HfPd6Al (Amm2)

This crystal was built from HfPd6Al (P4/mmm; itself a constructed crystal) by rearranging the Al and Hf atoms into a pattern of space group Amm2.

Method
Our DFT code relaxed the cell in r2SCAN, with our DFT code's soft PAW datasets, plane waves to 500 eV, Gaussian smearing of 0.1 eV. That geometry also served for the hybrid HSE06 (our DFT code). A copy was also relaxed with PBEsol (our DFT code).

Computing times, on virtual CPUs of a shared AMD EPYC server
Method | k-points | One run
r2SCAN (our DFT code) | 6×4×6 | 3.6 min on 4 CPUs
r2SCAN (VASP) | 6×4×6 | not given
PBEsol (our DFT code) | 6×4×6 | 6 min on 2 CPUs
mBEEF (VASP) | 6×4×6 | not given
r2SCAN+SOC (our DFT code) | 6×4×6 | 5.6 min on 12 CPUs
HSE06 (our DFT code) | 6×4×6 | 3 min on 16 CPUs
One run is the wall time to compute the 24-atom cell from scratch, at fixed geometry with those k-points, plus any analysis of its bands, orbitals and charges, which differs between methods.

HSE06 tends to make a metal's bands too wide and its moments too large, so a GGA is often nearer to measurement. The density of states is a broadened average over interpolated bands, and can be 20% or more from the value at the Fermi level itself. The k-mesh alone can make changes of about 3% in the density of states, so its trend here is hardly resolved.

Structure
The crystal is orthorhombic, Amm2 (No. 38), with a = 7.827 Å, b = 5.573 Å, c = 16.703 Å. Its sites are Al 2b (1/2, 0, 0.9968), 2b (1/2, 0, 0.6652), 2a (0, 0, 0.0052); Hf 2b (1/2, 0, 0.3361), 2a (0, 0, 0.6654), 2a (0, 0, 0.3319); Pd 2a (0, 0, 0.5006), 2a (0, 0, 0.1652), 2a (0, 0, 0.8332), 2b (1/2, 0, 0.5008), 2b (1/2, 0, 0.1647), 2b (1/2, 0, 0.8354), 8f (0.248, 0.253, 0.4180), 8f (0.253, 0.249, 0.0827), 8f (0.255, 0.252, 0.2491).

Properties
Property | Method and value
Formation energy (eV/atom) | r2SCAN gives −0.768, PBEsol gives −0.779
Volume per atom (Å³) | r2SCAN gives 15.18, PBEsol gives 14.90
Density of states within 0.4 eV of E_F (states/eV per atom) | r2SCAN gives 0.43, HSE06 gives 0.24, PBEsol gives 0.51

It has no band gap in r2SCAN, and the states at the Fermi level are mainly Pd d. It has none in HSE06 either.

Stability
At 0 K, the machine-learned potential PET-MAD-S 1.6 finds no imaginary vibration in a supercell of 48 atoms. In r2SCAN another ordering, of space group Cmmm, lies 11 meV/atom lower.